Relaxed structures: monolayer BiOI on Ta(111)

The learned potential PET-MAD placed the sheet on the contact. DFT then relaxed the sheet and the contact's outer planes.

The sheet on a slab of the contact (Bi12I12O12Ta40), relaxed in r2SCAN+rVV10:
76
Lattice="-7.9689 0 0 -3.9845 -11.9534 0 0 0 29.1049" pbc="T T F"
Ta -5.313 -9.563 6.93
Ta -9.297 -7.172 6.93
Ta -5.313 -4.781 6.93
Ta -1.328 -2.391 6.93
Ta -5.313 0 6.93
Ta -7.969 -9.563 7.624
Ta -3.984 -7.172 7.624
Ta -7.969 -4.781 7.624
Ta -3.985 -2.391 7.624
Ta 0 0 7.624
Ta -10.625 -9.563 8.412
Ta -6.641 -7.172 8.412
Ta -2.656 -4.781 8.412
Ta -6.641 -2.391 8.412
Ta -2.656 0 8.412
Ta -5.313 -9.563 9.499
Ta -9.297 -7.172 9.499
Ta -5.313 -4.781 9.499
Ta -1.328 -2.391 9.499
Ta -5.313 0 9.499
Ta -7.969 -9.563 10.367
Ta -3.984 -7.172 10.367
Ta -7.969 -4.781 10.367
Ta -3.985 -2.391 10.367
Ta 0 0 10.367
Ta -10.625 -9.563 11.385
Ta -6.641 -7.172 11.385
Ta -2.656 -4.781 11.385
Ta -6.641 -2.391 11.385
Ta -2.656 0 11.385
Ta -5.346 -4.797 12.216
Ta -1.355 -2.395 12.177
Ta -9.344 -11.932 12.258
Ta -5.298 -9.584 12.26
Ta -9.263 -7.157 12.263
Ta -7.965 -9.608 13.049
Ta -3.932 -7.168 13.035
Ta -8.02 -4.705 13.006
Ta -4.061 -2.358 13.019
Ta -0.127 -0.071 13.027
I -4.565 -4.838 14.887
I -5.712 -8.617 15.013
I -9.679 -8.017 15.03
I -4.552 -0.006 15.002
I -8.45 -4.323 15.797
I -0.587 -0.37 15.813
Bi -3.671 -2.743 17.323
Bi -2.96 -5.662 17.947
Bi -10.679 -10.28 18.033
Bi -6.683 -2.389 18.012
Bi -6.677 -10.357 18.051
Bi -6.713 -6.266 18.108
O -4.697 -10.265 19.044
O -8.679 -10.288 19.086
O -6.701 -8.343 19.073
O -6.643 -0.247 19.099
O -10.668 -8.424 19.21
O -8.565 -6.264 19.227
O -4.739 -6.328 19.157
O -6.647 -4.343 19.204
O -2.719 -0.192 19.254
O -8.562 -2.393 19.433
O -4.784 -2.33 19.395
O -2.698 -4.444 19.661
Bi -4.615 -8.309 20.407
Bi -8.737 -8.221 20.393
Bi -0.805 -0.483 20.401
Bi -4.679 -0.286 20.429
Bi -8.666 -4.261 20.569
Bi -4.714 -4.193 20.668
I -10.701 -10.314 22.235
I -6.706 -10.252 22.253
I -6.624 -6.38 22.313
I -2.684 -6.465 22.382
I -2.693 -2.291 22.4
I -6.64 -2.292 22.471

The sheet on a slab of the contact (Bi12I12O12Ta45), relaxed in r2SCAN+rVV10:
81
Lattice="-7.9689 0 0 -3.9845 -11.9534 0 0 0 30.0648" pbc="T T F"
Ta -10.625 -9.563 7.096
Ta -6.641 -7.172 7.096
Ta -2.656 -4.781 7.096
Ta -6.641 -2.391 7.096
Ta -2.656 0 7.096
Ta -5.313 -9.563 7.847
Ta -9.297 -7.172 7.847
Ta -5.313 -4.781 7.847
Ta -1.328 -2.391 7.847
Ta -5.313 0 7.847
Ta -7.969 -9.563 8.585
Ta -3.984 -7.172 8.585
Ta -7.969 -4.781 8.585
Ta -3.985 -2.391 8.585
Ta 0 0 8.585
Ta -10.625 -9.563 9.699
Ta -6.641 -7.172 9.699
Ta -2.656 -4.781 9.699
Ta -6.641 -2.391 9.699
Ta -2.656 0 9.699
Ta -5.313 -9.563 10.575
Ta -9.297 -7.172 10.575
Ta -5.313 -4.781 10.575
Ta -1.328 -2.391 10.575
Ta -5.313 0 10.575
Ta -7.969 -9.563 11.453
Ta -3.984 -7.172 11.453
Ta -7.969 -4.781 11.453
Ta -3.985 -2.391 11.453
Ta 0 0 11.453
Ta -10.625 -9.563 12.56
Ta -6.641 -7.172 12.56
Ta -2.656 -4.781 12.56
Ta -6.641 -2.391 12.56
Ta -2.656 0 12.56
Ta -5.347 -9.568 13.314
Ta -9.324 -7.168 13.349
Ta -1.36 -2.388 13.293
Ta -9.346 -11.95 13.373
Ta -5.34 -4.779 13.402
Ta -8.048 -9.581 14.115
Ta -4.066 -7.201 14.108
Ta -8.064 -4.749 14.094
Ta -4.047 -2.357 14.121
Ta -0.117 -0.009 14.089
I -4.566 -4.294 16.326
I -4.524 -0.191 16.253
I -8.514 -8.153 16.632
I -4.523 -8.249 16.759
I -8.529 -4.16 16.833
I -0.556 -0.251 16.863
Bi -10.481 -10.19 18.683
Bi -6.573 -10.174 18.681
Bi -6.532 -6.197 18.681
Bi -2.579 -6.207 18.677
Bi -6.459 -2.216 18.669
Bi -2.598 -2.217 18.695
O -4.537 -10.192 19.839
O -10.501 -8.193 19.842
O -6.534 -8.192 19.842
O -8.517 -6.194 19.843
O -6.496 -4.206 19.843
O -2.579 -4.207 19.842
O -8.536 -2.215 19.831
O -6.489 -0.227 19.85
O -2.586 -0.227 19.843
O -8.52 -10.179 19.893
O -4.536 -6.206 19.868
O -4.538 -2.22 19.915
Bi -8.525 -8.169 21.116
Bi -4.538 -8.217 21.097
Bi -8.522 -4.186 21.077
Bi -4.54 -4.227 21.141
Bi -0.553 -0.235 21.072
Bi -4.536 -0.216 21.152
I -10.517 -10.181 22.94
I -6.516 -10.184 22.941
I -6.527 -6.203 22.94
I -2.534 -6.2 22.94
I -6.542 -2.218 22.939
I -2.535 -2.217 22.948
